Relaxed point defects in GeSAl2 (I-42d)

Each is one defect in a periodic cell, named by the atoms that it adds and removes. Nearby atoms may have rearranged, and its site needn't be the most stable one. Unless it was free, the lattice is the bulk crystal's, which may come from another functional.

One S vacancy (Al32Ge16S15), relaxed in HSE06:
63
Lattice="-11.1396 0 0 0 -11.1396 0 5.5698 5.5698 11.3212" pbc="T T T"
S -2.784 -8.369 0.017
Ge -5.57 -5.57 0.009
Ge 0 -5.57 0
S -8.356 -2.77 0.017
Ge -5.57 0 0
Al -4.185 -9.755 1.427
Al -9.733 -9.748 1.392
Al -6.947 -6.959 1.433
Al -1.405 -6.979 1.427
Al -9.735 -4.16 1.427
Al -4.192 -4.181 1.433
Al -6.954 -1.384 1.427
Al -1.407 -1.391 1.392
Ge 0.02 -8.366 2.819
Ge -0.02 -2.774 2.819
S -8.368 0.001 2.805
S -2.771 -0.001 2.805
Ge -5.577 -8.367 2.852
S -8.357 -5.567 2.858
S -2.783 -5.572 2.858
Ge -5.563 -2.773 2.852
Al -4.142 -1.383 4.245
Al -6.997 1.383 4.245
Al -4.145 -7.013 4.26
Al 1.386 -6.98 4.258
Al -1.386 -4.159 4.258
Al -6.994 -4.126 4.26
Al 1.226 -1.242 4.275
Al -1.226 1.242 4.275
Ge 2.691 -2.693 5.634
Ge -2.691 2.693 5.634
S -5.57 -5.57 5.661
S 0 -5.57 5.66
Ge -2.693 -2.691 5.688
S -5.57 0 5.662
Ge 2.693 2.691 5.688
Al -1.242 -1.226 7.046
Al 1.242 1.226 7.046
Al -7.013 -6.994 7.061
Al -1.383 -6.997 7.077
Al -4.126 -4.145 7.061
Al 1.383 -4.142 7.077
Al -6.98 -1.386 7.064
Al -4.159 1.386 7.064
Ge -2.773 -5.577 8.469
Ge 2.773 -5.563 8.469
S -5.567 -2.783 8.463
S 0.001 -2.771 8.516
Ge -2.774 0.02 8.503
Ge 2.774 -0.02 8.503
S -5.572 2.783 8.463
S -0.001 2.771 8.516
Al -1.384 -4.185 9.894
Al 4.181 -4.192 9.888
Al -4.16 -1.405 9.894
Al 1.391 -1.407 9.929
Al -1.391 1.407 9.929
Al 4.16 1.405 9.894
Al -4.181 4.192 9.888
Al 1.384 4.185 9.894
Ge -5.57 -5.57 11.312
S -2.77 -2.784 11.305
S 2.77 2.784 11.305
